Relaxed surfaces of Ce4Si3S12 (R3c)

Miller indices refer to the conventional cell with roughly a = 19.2 Å, c = 8.0 Å. A slab's termination, or an adsorbate's site, needn't be the most stable one. Unless it was free, the lattice is the bulk crystal's, which may come from another functional.

A (11-20) slab (8 Ce, 24 S and 6 Si atoms, net moment 8 μB), relaxed in RPBE:
38
Lattice="8.1071 0 0 2.7024 11.3505 0 0 0 26.0243" pbc="T T F"
S 7.976 11.302 7.749
S 8.388 1.404 8.033
Ce 2.668 0.141 8.732
Si 6.962 0.168 9.016
S 3.829 3.013 9.148
S 2.653 9.742 9.593
S 6.82 9.286 10.147
S 4.269 6.69 10.248
S 9.016 4.603 10.434
Si 2.508 3.21 10.78
S 6.338 1.077 11.035
Ce 5.984 4.072 10.978
Ce 9.643 7.468 11.041
S 1.867 1.141 11.233
Si 5.595 7.992 11.296
S 6.839 6.599 12.377
S 3.692 3.475 12.581
Ce 4.109 0.137 12.803
S 4.817 9.314 12.886
S 8.871 9.314 13.139
Ce 0.056 0.137 13.221
S 7.745 3.475 13.443
S 2.785 6.599 13.647
Si 9.648 7.992 14.729
S 5.921 1.141 14.791
S 2.284 1.077 14.99
Ce 1.931 4.072 15.046
Ce 5.589 7.468 14.983
Si 6.562 3.21 15.244
S 4.963 4.603 15.59
S 8.322 6.69 15.776
S 2.767 9.286 15.877
S 6.707 9.742 16.432
S 7.882 3.013 16.876
Si 2.909 0.168 17.009
Ce 6.721 0.141 17.292
S 4.334 1.404 17.992
S 3.923 11.302 18.276

A (11-20) slab with O added as an adsorbate (8 Ce, 1 O, 24 S and 6 Si atoms, net moment 8 μB), relaxed in RPBE with the first 24 atoms held:
39
Lattice="8.1071 0 0 2.7024 11.3505 0 0 0 26.0243" pbc="T T F"
S 7.976 11.302 6.499
S 8.388 1.404 6.783
Ce 2.668 0.141 7.482
Si 6.962 0.168 7.766
S 3.829 3.013 7.898
S 2.653 9.742 8.343
S 6.82 9.286 8.897
S 4.269 6.69 8.998
S 9.016 4.603 9.184
Si 2.508 3.21 9.53
Ce 5.984 4.072 9.728
S 6.338 1.077 9.785
Ce 9.643 7.468 9.791
S 1.867 1.141 9.983
Si 5.595 7.992 10.046
S 6.839 6.599 11.127
S 3.692 3.475 11.331
Ce 4.109 0.137 11.553
S 4.817 9.314 11.636
S 8.871 9.314 11.889
Ce 0.056 0.137 11.971
S 7.745 3.475 12.193
S 2.785 6.599 12.397
Si 9.648 7.992 13.479
S 5.947 1.113 13.559
Ce 5.551 7.437 13.721
S 2.289 1.101 13.799
Ce 1.896 4.14 13.779
Si 6.563 3.185 13.994
S 4.942 4.553 14.373
S 8.324 6.682 14.519
S 2.799 9.245 14.637
S 6.677 9.685 15.155
S 7.891 3.054 15.634
Si 2.845 0.055 15.7
Ce 6.85 0.159 16.114
S 4.373 1.396 16.729
S 4.027 11.239 17.134
O 5.284 0.332 17.63

A (11-20) slab with O added as an adsorbate (8 Ce, 1 O, 24 S and 6 Si atoms, net moment 8 μB), relaxed in RPBE with the first 24 atoms held:
39
Lattice="8.1071 0 0 2.7024 11.3505 0 0 0 26.0243" pbc="T T F"
S 7.976 11.302 6.499
S 8.388 1.404 6.783
Ce 2.668 0.141 7.482
Si 6.962 0.168 7.766
S 3.829 3.013 7.898
S 2.653 9.742 8.343
S 6.82 9.286 8.897
S 4.269 6.69 8.998
S 9.016 4.603 9.184
Si 2.508 3.21 9.53
Ce 5.984 4.072 9.728
S 6.338 1.077 9.785
Ce 9.643 7.468 9.791
S 1.867 1.141 9.983
Si 5.595 7.992 10.046
S 6.839 6.599 11.127
S 3.692 3.475 11.331
Ce 4.109 0.137 11.553
S 4.817 9.314 11.636
S 8.871 9.314 11.889
Ce 0.056 0.137 11.971
S 7.745 3.475 12.193
S 2.785 6.599 12.397
Si 9.648 7.992 13.479
S 5.946 1.102 13.59
S 2.324 1.104 13.701
Ce 5.551 7.431 13.708
Ce 1.929 4.117 13.793
Si 6.56 3.179 13.99
S 4.954 4.563 14.359
S 8.33 6.679 14.52
S 2.772 9.29 14.611
S 6.581 9.649 15.172
Si 2.946 0.154 15.643
S 7.888 3.066 15.638
Ce 6.932 0.219 16.18
O 1.365 0.119 16.299
S 4.283 1.261 16.812
S 3.536 11.15 17.947

A (11-20) slab with O added as an adsorbate (8 Ce, 1 O, 24 S and 6 Si atoms, net moment 8 μB), relaxed in RPBE with the first 24 atoms held:
39
Lattice="8.1071 0 0 2.7024 11.3505 0 0 0 26.0243" pbc="T T F"
S 7.976 11.302 6.499
S 8.388 1.404 6.783
Ce 2.668 0.141 7.482
Si 6.962 0.168 7.766
S 3.829 3.013 7.898
S 2.653 9.742 8.343
S 6.82 9.286 8.897
S 4.269 6.69 8.998
S 9.016 4.603 9.184
Si 2.508 3.21 9.53
Ce 5.984 4.072 9.728
S 6.338 1.077 9.785
Ce 9.643 7.468 9.791
S 1.867 1.141 9.983
Si 5.595 7.992 10.046
S 6.839 6.599 11.127
S 3.692 3.475 11.331
Ce 4.109 0.137 11.553
S 4.817 9.314 11.636
S 8.871 9.314 11.889
Ce 0.056 0.137 11.971
S 7.745 3.475 12.193
S 2.785 6.599 12.397
Si 9.648 7.992 13.479
Ce 5.529 7.351 13.701
S 2.224 1.048 13.826
S 6.098 1.162 13.792
Ce 1.747 4.105 13.954
Si 6.742 3.282 14.082
S 5.095 4.576 14.517
S 8.291 6.753 14.547
S 2.769 9.243 14.639
O 8.046 3.47 15.057
S 6.525 9.625 15.364
Si 2.829 0.141 15.776
Ce 9.09 11.053 16.215
S 4.149 1.344 16.864
S 3.804 10.935 17.154
S 8.047 1.181 17.791

A (11-20) slab with CO added as an adsorbate (1 C, 8 Ce, 1 O, 24 S and 6 Si atoms, net moment 8 μB), relaxed in RPBE with the first 24 atoms held:
40
Lattice="8.1071 0 0 2.7024 11.3505 0 0 0 26.0243" pbc="T T F"
S 7.976 11.302 6.499
S 8.388 1.404 6.783
Ce 2.668 0.141 7.482
Si 6.962 0.168 7.766
S 3.829 3.013 7.898
S 2.653 9.742 8.343
S 6.82 9.286 8.897
S 4.269 6.69 8.998
S 9.016 4.603 9.184
Si 2.508 3.21 9.53
Ce 5.984 4.072 9.728
S 6.338 1.077 9.785
Ce 9.643 7.468 9.791
S 1.867 1.141 9.983
Si 5.595 7.992 10.046
S 6.839 6.599 11.127
S 3.692 3.475 11.331
Ce 4.109 0.137 11.553
S 4.817 9.314 11.636
S 8.871 9.314 11.889
Ce 0.056 0.137 11.971
S 7.745 3.475 12.193
S 2.785 6.599 12.397
Si 9.648 7.992 13.479
S 5.926 1.133 13.543
S 2.281 1.079 13.74
Ce 5.584 7.456 13.718
Ce 1.926 4.077 13.794
Si 6.562 3.201 13.995
S 4.963 4.595 14.346
S 8.324 6.689 14.53
S 2.78 9.274 14.627
S 6.7 9.739 15.164
S 7.887 3.022 15.625
Si 2.915 0.17 15.744
Ce 6.744 0.111 16.066
S 4.342 1.408 16.729
S 3.951 11.292 17.036
C 8.386 10.058 18.357
O 7.838 9.562 19.22

A (11-20) slab (16 Ce, 48 S and 12 Si atoms, net moment 8 μB), relaxed in r2SCAN:
76
Lattice="8.0147 0 0 2.6716 11.1413 0 0 0 35.5438" pbc="T T F"
S 7.991 10.985 7.748
S 8.328 1.396 8.122
Ce 2.723 0.103 8.731
Si 6.913 0.16 9.056
S 3.83 2.931 9.104
S 2.668 9.617 9.826
S 6.782 8.93 10.043
S 8.959 4.483 10.319
S 4.168 6.472 10.257
Si 2.544 3.142 10.734
Ce 5.986 4.011 10.891
Ce 9.361 7.29 10.94
S 6.168 1.052 10.993
S 1.914 1.112 11.197
Si 5.532 7.737 11.248
S 6.751 6.391 12.348
S 3.725 3.412 12.521
S 4.765 9.102 12.777
Ce 4.039 0.136 12.88
Ce 8.019 0.028 12.966
S 8.648 9.105 13.03
S 7.888 3.388 13.279
S 2.652 6.461 13.558
Si 9.462 7.874 14.599
S 5.977 1.135 14.725
S 2.061 1.065 14.822
Si 6.698 3.148 14.998
Ce 2.199 3.976 15.071
Ce 5.162 7.357 15.083
S 5.13 4.499 15.396
S 7.999 6.672 15.56
S 2.687 9.19 15.663
S 6.659 9.777 16.034
Si 2.796 0.252 16.694
S 7.92 3.054 16.726
Ce 9.065 11.128 17.335
S 2.561 5.557 17.45
S 4.043 1.734 17.542
S 5.379 7.305 18.002
S 3.897 11.128 18.094
Ce 7.73 5.558 18.209
Si 4.132 5.823 18.85
S 9.256 8.624 18.817
S 5.323 4.206 19.51
S 1.351 3.62 19.881
S 6.664 1.102 19.984
S 6.466 10.07 20.148
Ce 3.826 1.786 20.461
Si 8.034 8.719 20.546
Ce 3.535 9.547 20.473
S 3.396 6.636 20.722
S 7.313 6.706 20.819
Si 8.126 2.304 20.945
S 1.317 0.891 21.985
S 9.224 8.958 22.265
S 7.312 3.535 22.514
Ce 9.355 5.598 22.577
Ce 5.375 5.707 22.664
S 3.43 3.531 22.767
S 5.061 8.983 23.023
S 5.415 0.821 23.195
Si 4.196 2.167 24.296
S 3.25 6.683 24.346
Ce 8.026 1.72 24.604
S 7.504 6.623 24.55
Ce 7.322 9.582 24.653
Si 3.88 8.713 24.81
S 10.295 10.053 25.225
S 2.833 0.902 25.287
S 5.447 3.359 25.501
S 1.332 4.046 25.718
S 5.166 8.501 26.44
Si 8.249 5.731 26.488
Ce 4.059 5.674 26.812
S 9.663 6.966 27.422
S 6.656 5.414 27.796

A (11-20) slab (16 Ce, 48 S and 12 Si atoms, net moment 4 μB), relaxed in r2SCAN with the first 44 atoms held:
76
Lattice="8.0147 0 0 2.6716 11.1413 0 0 0 34.8772" pbc="T T F"
Ce 9.044 11.083 12.231
S 4.011 1.766 12.282
S 2.582 5.548 12.281
S 5.347 7.336 12.947
S 3.918 11.118 12.948
Ce 7.709 5.512 12.998
Si 4.115 5.8 13.721
S 9.355 8.578 13.663
S 5.313 4.183 14.356
S 1.306 3.595 14.695
S 6.59 1.115 14.84
S 6.59 10.049 14.88
Ce 3.701 1.754 15.168
Ce 3.701 9.446 15.269
Si 8.123 8.675 15.381
S 3.367 6.573 15.594
S 7.374 6.667 15.648
Si 8.123 2.236 15.779
S 1.34 0.798 16.722
S 9.32 8.935 17.099
S 7.374 3.472 17.385
Ce 1.363 5.571 17.439
Ce 5.37 5.571 17.439
S 3.367 3.472 17.493
S 5.313 8.935 17.778
S 5.347 0.798 18.155
Si 4.115 2.236 19.098
S 3.367 6.667 19.229
S 7.374 6.573 19.283
Si 4.115 8.675 19.497
Ce 7.709 9.446 19.608
Ce 7.709 1.754 19.71
S 2.582 1.115 20.037
S 2.582 10.049 19.998
S 5.313 3.595 20.182
S 1.306 4.183 20.522
Si 8.123 5.8 21.156
S 5.347 8.578 21.214
Ce 3.701 5.512 21.879
S 9.355 7.336 21.931
S 7.926 11.118 21.93
S 8.019 1.766 22.595
S 6.59 5.548 22.596
Ce 5.037 11.083 22.646
S 8.806 9.01 7.568
S 8.053 3.095 8.07
Ce 10.511 11.135 8.269
S 2.886 6.341 8.511
Si 9.474 7.795 9.133
S 2.088 0.942 9.643
S 5.796 1.078 9.579
Si 6.698 3.015 9.697
S 5.111 4.424 9.679
Ce 2.186 3.824 9.987
S 7.971 6.591 10.15
Ce 5.045 7.282 10.182
S 2.65 9.142 10.37
S 6.658 9.635 11.065
Si 2.814 0.182 11.502
S 7.801 3.067 11.534
S 3.793 3.067 23.344
Si 6.821 0.182 23.375
S 2.65 9.635 23.812
S 6.658 9.142 24.507
S 3.964 6.591 24.728
Ce 9.052 7.282 24.695
Ce 6.193 3.824 24.89
S 6.095 0.942 25.234
Si 2.691 3.015 25.18
S 1.104 4.424 25.198
S 1.788 1.078 25.298
Si 5.467 7.795 25.744
S 6.893 6.341 26.366
Ce 6.504 11.135 26.609
S 4.045 3.095 26.808
S 4.799 9.01 27.31

A (21-31) slab (24 Ce, 72 S and 18 Si atoms, net moment 24 μB), relaxed in r2SCAN with the first 40 atoms held:
114
Lattice="11.4571 0 0 2.9252 15.1581 0 0 0 29.7752" pbc="T T F"
S 4.943 7.769 12.063
Ce 3.16 1.015 12.751
S 12.09 4.871 13.06
S 5.728 10.882 13.055
S 8.385 13.238 13.208
S 2.173 9.401 13.359
S 5.877 1.506 13.53
Si 13.511 14.835 13.522
S 8.049 8.477 13.643
Si 5.921 8.847 13.602
S 6.324 5.167 13.674
S 2.657 12.814 13.722
S 8.983 3.192 13.925
Ce 9.582 6.031 13.947
S 0.422 1.27 14.015
Si 6.855 3.222 14.296
S 10.582 11.096 14.569
S 11.73 14.99 14.654
S 3.107 3.088 14.886
Si 1.66 4.633 14.945
Si 12.183 9.752 14.865
S 2.772 6.416 15.194
Si 7.782 13.426 15.229
S 6.001 14.567 15.167
S 11.155 7.946 15.457
S 5.39 8.605 15.631
Ce 4.334 11.475 15.626
S 7.205 11.533 16.096
Ce 10.028 1.963 16.347
S 11.517 4.597 16.32
S 6.663 3.07 16.398
Ce 8.647 9.037 16.427
Ce 5.268 5.707 16.492
S 8.14 6.18 16.461
S 13.294 10.334 16.569
Ce 11.814 12.922 16.69
S 9.076 14.211 16.7
Ce 4.299 1.475 16.939
S 3.074 13.78 17.024
Ce 12.748 7.026 17.712
S 7.254 3.867 7.399
S 5.518 14.085 7.983
S 3.782 3.76 8.303
S 9.603 7.47 8.255
Ce 7.993 9.827 8.293
S 10.345 2.296 8.366
S 5.701 7.264 8.506
Si 8.363 2.721 8.592
S 11.208 14.313 8.73
S 10.619 10.623 8.792
S 13.75 12.138 8.817
Ce 3.091 14.823 9.137
Si 11.687 12.356 9.339
S 5.351 10.526 9.424
S 2.61 8.669 9.739
Ce 5.866 4.754 9.828
S 12.287 5.174 9.791
Si 4.702 8.58 9.751
Si 6.488 13.923 9.82
Si 2.487 3.865 9.902
S 8.082 12.462 9.869
Si 9.413 7.398 10.302
S 4.645 0.525 10.376
S 1.571 1.969 10.499
S 7.625 2.43 10.519
S 7.825 8.784 10.695
S 8.774 5.511 11.109
Ce 10.564 3.125 11.249
Ce 3.257 11.207 11.32
S 4.882 13.769 11.283
Ce 10.065 14.738 11.319
S 10.039 0.182 11.52
S 11.636 12.256 11.498
S 3.688 4.403 11.607
S 10.878 8.064 11.744
Ce 2.098 6.882 11.791
Ce 9.313 10.736 11.922
S 0.946 1.734 18.004
S 10.271 10.922 18.241
S 3.547 4.042 18.303
Si 8.701 5.777 18.449
S 6.155 14.475 18.516
Si 4.047 14.849 18.521
S 8.891 0.297 18.601
S 4.524 11.099 18.573
S 4.018 7.539 18.668
S 9.196 3.762 18.879
S 7.196 9.253 18.881
S 10.054 7.281 19.042
Ce 7.734 12.102 19.043
Si 5.138 9.225 19.316
S 6.818 6.036 19.398
S 5.713 1.809 19.663
Si 7.37 0.504 20.098
S 12.791 9.206 20.193
Si 11.222 10.71 20.188
Si 2.924 4.116 20.328
S 1.204 5.399 20.282
Ce 10.906 2.049 20.371
S 12.328 12.457 20.506
S 3.518 14.594 20.584
S 9.249 13.937 20.758
Ce 3.502 11.704 21.017
Ce 7.12 3.918 21.134
Ce 8.219 7.91 21.196
Ce 6.674 15.121 21.154
S 2.194 2.387 21.33
Ce 2.949 7.289 21.324
S 5.092 9.153 21.478
S 9.647 10.328 21.521
S 6.19 12.495 21.529
S 4.379 4.919 21.696
S 8.42 1.41 21.754
S 8.431 5.688 22.633

A (21-31) slab (24 Ce, 72 S and 18 Si atoms, net moment 24 μB), relaxed in r2SCAN with the first 40 atoms held:
114
Lattice="11.4571 0 0 2.9252 15.1581 0 0 0 29.7752" pbc="T T F"
S 4.943 7.769 12.063
Ce 3.16 1.015 12.751
S 12.09 4.871 13.06
S 5.728 10.882 13.055
S 8.385 13.238 13.208
S 2.173 9.401 13.359
S 5.877 1.506 13.53
Si 13.511 14.835 13.522
S 8.049 8.477 13.643
Si 5.921 8.847 13.602
S 6.324 5.167 13.674
S 2.657 12.814 13.722
S 8.983 3.192 13.925
Ce 9.582 6.031 13.947
S 0.422 1.27 14.015
Si 6.855 3.222 14.296
S 10.582 11.096 14.569
S 11.73 14.99 14.654
S 3.107 3.088 14.886
Si 1.66 4.633 14.945
Si 12.183 9.752 14.865
S 2.772 6.416 15.194
Si 7.782 13.426 15.229
S 6.001 14.567 15.167
S 11.155 7.946 15.457
S 5.39 8.605 15.631
Ce 4.334 11.475 15.626
S 7.205 11.533 16.096
Ce 10.028 1.963 16.347
S 11.517 4.597 16.32
S 6.663 3.07 16.398
Ce 8.647 9.037 16.427
Ce 5.268 5.707 16.492
S 8.14 6.18 16.461
S 13.294 10.334 16.569
Ce 11.814 12.922 16.69
S 9.076 14.211 16.7
Ce 4.299 1.475 16.939
S 3.074 13.78 17.024
Ce 12.748 7.026 17.712
S 7.265 3.901 7.42
S 5.516 14.1 7.985
S 3.801 3.771 8.319
S 9.598 7.478 8.256
Ce 7.984 9.821 8.308
S 10.344 2.297 8.372
S 5.705 7.272 8.514
Si 8.366 2.739 8.604
S 11.18 14.303 8.739
S 13.74 12.144 8.836
S 10.609 10.614 8.874
Ce 3.096 14.829 9.144
S 5.35 10.531 9.434
Si 11.681 12.363 9.375
S 2.611 8.672 9.747
S 12.292 5.176 9.793
Si 4.703 8.582 9.765
Si 6.489 13.932 9.821
Si 2.493 3.871 9.908
Ce 5.875 4.771 9.86
S 8.081 12.471 9.859
Si 9.415 7.401 10.305
S 4.645 0.536 10.378
S 1.575 1.973 10.499
S 7.625 2.435 10.527
S 7.822 8.782 10.707
S 8.779 5.511 11.103
Ce 10.569 3.123 11.26
Ce 3.259 11.209 11.332
S 4.884 13.774 11.284
Ce 10.059 14.746 11.333
S 10.043 0.188 11.517
S 11.642 12.284 11.534
S 3.687 4.406 11.618
S 10.882 8.066 11.74
Ce 2.097 6.883 11.799
Ce 9.324 10.743 11.914
S 0.951 1.734 17.999
S 10.259 10.906 18.215
S 3.548 4.042 18.299
Si 8.701 5.776 18.45
S 6.156 14.472 18.514
Si 4.049 14.849 18.521
S 8.891 0.303 18.591
S 4.522 11.095 18.566
S 4.014 7.533 18.668
S 9.195 3.761 18.876
S 7.189 9.244 18.874
S 10.053 7.28 19.041
Ce 7.735 12.093 19.058
Si 5.132 9.221 19.313
S 6.817 6.033 19.396
S 5.715 1.813 19.658
Si 7.372 0.508 20.093
S 12.777 9.199 20.196
Si 11.215 10.708 20.158
Si 2.926 4.116 20.326
S 1.202 5.392 20.281
Ce 10.914 2.058 20.37
S 12.33 12.457 20.434
S 3.515 14.597 20.582
S 9.257 13.941 20.758
Ce 3.499 11.704 21.009
Ce 7.122 3.919 21.135
Ce 8.215 7.915 21.191
Ce 6.677 15.121 21.156
S 2.201 2.387 21.331
Ce 2.942 7.289 21.329
S 5.088 9.151 21.474
S 9.634 10.351 21.493
S 6.186 12.494 21.534
S 8.425 1.412 21.748
S 4.381 4.922 21.691
S 8.43 5.695 22.631

A (10-10) slab (16 Ce, 48 S and 12 Si atoms, net moment 0.7 μB), relaxed in r2SCAN with the first 24 atoms held:
76
Lattice="8.0147 0 0 0 19.2972 0 0 0 27.3086" pbc="T T F"
S 2.582 2.559 12.477
S 6.59 16.738 12.477
S 2.642 6.566 12.772
S 6.649 12.732 12.772
Ce 7.709 2.17 13.08
Ce 3.701 17.127 13.08
S 6.649 6.905 13.361
S 2.642 12.392 13.361
S 4.702 9.595 13.483
S 0.695 9.703 13.483
S 5.313 0.34 13.591
S 1.306 18.958 13.591
Si 4.115 2.058 13.85
S 5.347 3.775 13.948
S 1.34 15.522 13.948
Si 0.108 17.239 13.85
Si 5.451 7.989 14.719
Si 1.444 11.308 14.719
S 1.34 4.492 15.189
Ce 1.03 7.378 15.201
Ce 5.037 11.92 15.201
S 5.347 14.805 15.189
S 3.918 7.05 15.84
S 7.926 12.247 15.84
S 0.656 2.987 7.921
S 4.664 16.31 7.921
Si 7.438 2.823 9.536
S 5.379 3.186 9.474
S 1.372 16.111 9.474
Si 3.431 16.474 9.536
S 2.806 5.047 9.658
S 6.813 14.251 9.658
Ce 2.674 2.129 9.754
Ce 6.681 17.168 9.754
S 0.698 7.766 10.208
S 4.88 8.033 10.226
S 0.873 11.264 10.226
S 4.705 11.531 10.208
S 7.953 0.966 10.489
S 3.946 18.331 10.489
Si 1.521 6.023 10.996
Si 5.528 13.275 10.996
S 7.864 4.448 11.191
S 3.856 14.849 11.191
Ce 2.748 9.533 11.314
Ce 6.755 9.764 11.314
Ce 4.996 5.52 11.37
Ce 0.989 13.777 11.37
S 3.499 1.691 15.859
S 7.507 17.606 15.859
S 7.402 1.832 16.052
S 6.69 8.985 16.131
S 2.683 10.312 16.131
S 3.395 17.465 16.052
Si 0.173 3.662 16.8
Ce 3.71 4.235 16.836
Ce 7.718 15.062 16.836
Si 4.18 15.636 16.8
S 6.548 4.995 17.26
S 2.541 14.302 17.26
Ce 1.484 0.295 17.451
Ce 5.491 19.002 17.451
S 1.04 7.02 18.173
S 5.047 12.277 18.173
S 1.467 3.221 18.375
Ce 6.136 7.557 18.428
Ce 2.128 11.74 18.428
S 5.474 16.076 18.375
S 3.611 0.532 19.031
Si 2.84 7.424 19.037
Si 6.847 11.873 19.037
S 7.618 18.765 19.031
S 3.695 9.234 19.414
S 7.702 10.063 19.414
S 4.031 5.831 19.484
S 0.024 13.466 19.484

A (10-11) slab (16 Ce, 48 S and 12 Si atoms, net moment 16 μB), relaxed in r2SCAN with the first 38 atoms held:
76
Lattice="11.4571 0 0 -4.7941 10.4058 0 0 0 31.6508" pbc="T T F"
Ce 7.954 4.187 12.397
S 6.361 6.614 12.594
S 3.255 8.504 12.554
Si 1.127 8.654 12.895
S 5.216 3.059 13.021
S -0.786 3.592 13.1
S 0.596 6.647 13.275
S -2.621 9.054 13.35
Ce 3.853 6.018 13.927
Ce 9.093 0.332 14.098
Si 7.389 7.723 14.138
Ce 3.365 1.044 14.385
S 0.934 9.789 14.67
S 2.32 3.724 14.826
S 7.901 2.775 15.017
Si 0.192 3.379 14.967
S 8.5 6.274 15.207
S 5.788 8.41 15.33
S 0 1.329 15.455
Ce -0.46 7.517 16.01
S 5.427 5.055 16.167
S 2.411 7.086 16.207
Si 6.454 3.185 16.508
S -0.339 4.558 16.634
S -2.137 9.736 16.713
S 4.854 1.863 16.889
S 3.591 10.354 16.963
Ce 2.919 4.559 17.54
Ce 7.02 6.939 17.711
Si 2.988 8.483 17.751
Ce 10.063 2.034 17.998
S 7.566 3.486 18.283
S 1.477 2.206 18.439
Si 2.054 0.129 18.58
S -1.72 6.878 18.63
S 1.207 8.886 18.82
S 4.282 7.317 18.943
S 6.936 9.503 19.069
S -1.097 5.403 8.418
S 4.368 9.755 8.911
S -3.438 8.114 9.026
S -0.04 1.934 9.501
Si -2.705 6.137 9.53
S 3.979 2.114 9.576
S 6.954 5.004 9.704
Ce 5.464 7.621 10.141
Si 9.919 0.688 10.34
Ce 2.255 0.012 10.535
Ce 0.342 4.563 10.669
S 3.282 5.215 11.125
Si 3.799 3.115 11.368
S 0.095 9.767 11.447
S 8.319 1.555 11.492
S -1.848 6.163 11.473
S 6.214 9.925 11.783
S 2.033 2.184 12.207
Ce 6.001 1.315 19.452
S 4.344 3.686 19.76
S 1.367 5.71 19.93
Si -0.759 5.817 20.188
S 3.321 0.124 20.317
S -1 3.676 20.344
S 8.683 0.835 20.731
Ce 1.882 3.081 21.143
S 6.75 5.803 21.175
Ce 2.843 7.878 21.204
Ce -3.52 8.576 21.504
Si 5.106 4.509 21.574
S -1.36 6.515 22.097
Ce 8.444 3.635 22.242
S 0.556 0.84 22.315
S 5.831 2.685 22.389
Si 9.913 0.456 22.524
S 3.478 5.296 22.634
S 5.145 8.746 22.742
S 9.163 1.663 24.046

A (13-41) slab (24 Ce, 72 S and 18 Si atoms, net moment 22 μB), relaxed in r2SCAN with the first 41 atoms held:
114
Lattice="12.3563 0 0 0.7534 17.3779 0 0 0 27.3897" pbc="T T F"
S 1.399 3.728 11.527
S 7.216 3.09 11.575
S 2.687 0.206 11.802
Ce 2.808 13.007 11.868
Si 10.387 7.164 12.234
S 9.68 9.152 12.258
S 10.484 3.246 12.476
S 2.679 9.323 12.594
S 5.201 11.543 12.614
S 9.001 0.242 12.733
S 6.068 8.268 12.814
Ce 0.241 1.31 12.93
S 0.756 15.713 12.875
Si 8.654 2.315 12.988
Ce 6.19 5.378 13.037
S 5.684 0.118 13.233
S 12.217 7.047 13.29
Si 4.581 9.701 13.449
Ce 12.375 10.024 13.409
Si 8.906 12.593 13.384
S 8.949 6.155 13.491
Si 4.46 16.828 13.55
S 8.053 14.5 13.726
S 4.335 3.275 13.786
S 4.025 14.788 13.919
S 3.132 6.356 14.098
S 10.882 12.558 14.123
S 1.844 12.143 14.429
Ce 10.719 15.586 14.513
S 7.947 3.101 14.816
S 0.947 3.477 14.845
S 7.885 11.27 14.753
Si 2.848 4.41 14.866
Ce 7.923 8.383 15.043
S 2.855 0.496 15.179
Ce 10.642 4.497 15.18
Ce 5.44 12.735 15.339
S 11.183 0.785 15.371
S 4.865 9.738 15.54
S 10.681 9.1 15.587
S 6.152 6.216 15.815
S 12.501 10.893 7.845
Si 6.677 1.404 7.907
S 6.683 4.251 8.17
Ce 11.683 8.072 8.361
S 11.572 3.389 8.498
S 5.554 7.776 8.494
S 9.475 9.576 8.628
S 2.586 2.516 8.662
S 1.556 5.893 8.727
S 8.215 14.231 8.667
S 6.31 11.366 8.812
S 8.433 1.036 9.072
Ce 3.018 17.117 9.136
Ce 10.323 12.272 9.246
S 5.172 0.359 9.295
Si 1.063 3.892 9.341
Si 6.055 5.95 9.308
S 3.131 11.358 9.641
Ce 9.136 3.92 9.702
Si 1.157 10.868 9.704
S 1.727 14.722 9.71
Si 6.863 13.08 9.788
S 12.043 0.446 10.15
Ce 7.298 9.216 10.263
S 10.877 6.229 10.387
S 0.596 8.935 10.527
S 10.675 14.996 10.459
S 7.684 6.321 10.616
S 4.499 5.307 10.718
S 5.562 14.386 10.738
Si 12.592 15.812 10.808
Ce 7.992 16.296 10.814
Ce 4.303 2.488 11.011
S 12.445 12.024 11.192
S 8.382 11.97 11.345
Ce 1.957 6.598 11.444
Ce 5.489 1.655 15.856
S 1.638 9.086 16.216
S 0.98 15.208 16.202
Si 1.57 13.162 16.266
S 8.59 17.352 16.432
S 12.35 6.26 16.609
S 6.078 15.138 16.698
S 3.589 4.25 16.855
Si 12.137 8.327 16.979
Ce 9.635 11.387 16.989
S 9.641 14.262 16.952
S 9.127 6.146 17.087
Ce 4.006 7.133 17.314
Si 11.594 1.39 17.423
S 3.326 12.84 17.397
Si 7.997 15.57 17.485
Si 7.188 5.502 17.563
S 12.406 12.271 17.557
Ce 3.562 16.295 17.688
S 10.839 3.344 17.764
S 6.928 3.387 17.829
S 7.98 9.122 17.88
S 1.256 1.418 18.034
S 6.815 12.279 18.069
Ce 1.147 4.353 18.172
Si 6.348 10.313 18.198
S 4.858 0.715 18.392
Ce 1.892 10.369 18.545
Ce 11.991 15.002 18.72
S 10.441 0.256 18.824
S 11.685 9.18 18.842
Ce 7.608 1.031 18.964
S 6.05 6.366 19.067
S 4.634 9.56 19.055
S 2.194 6.655 19.193
S 8.212 15.715 19.573
S 1.982 15.348 19.705
